Relaxed crystal structures

Zn2TaN3 (Cmc21), no spin, relaxed in HSE06:
{"group": "Cmc2_1", "cell": {"a": 3.34, "b": 18.88, "c": 5.3}, "sites": [["Zn", "4a", 0, 0.1174, 0], ["Ta", "4a", 0, 0.4484, 0.007], ["Zn", "4a", 0, 0.7466, 0.0955], ["N", "4a", 0, 0.0898, 0.3848], ["N", "4a", 0, 0.4548, 0.3766], ["N", "4a", 0, 0.7855, 0.4339]]}

Zn2TaN3 (Cmc21), no spin, relaxed in HSE06:
{"group": "Cmc2_1", "cell": {"a": 3.38, "b": 16.999, "c": 5.286}, "sites": [["Ta", "4a", 0, 0.1114, 0.005], ["Zn", "4a", 0, 0.4408, -0.0076], ["Zn", "4a", 0, 0.7764, 0.0131], ["N", "4a", 0, 0.1113, 0.367], ["N", "4a", 0, 0.44, 0.3874], ["N", "4a", 0, 0.7828, 0.401]]}
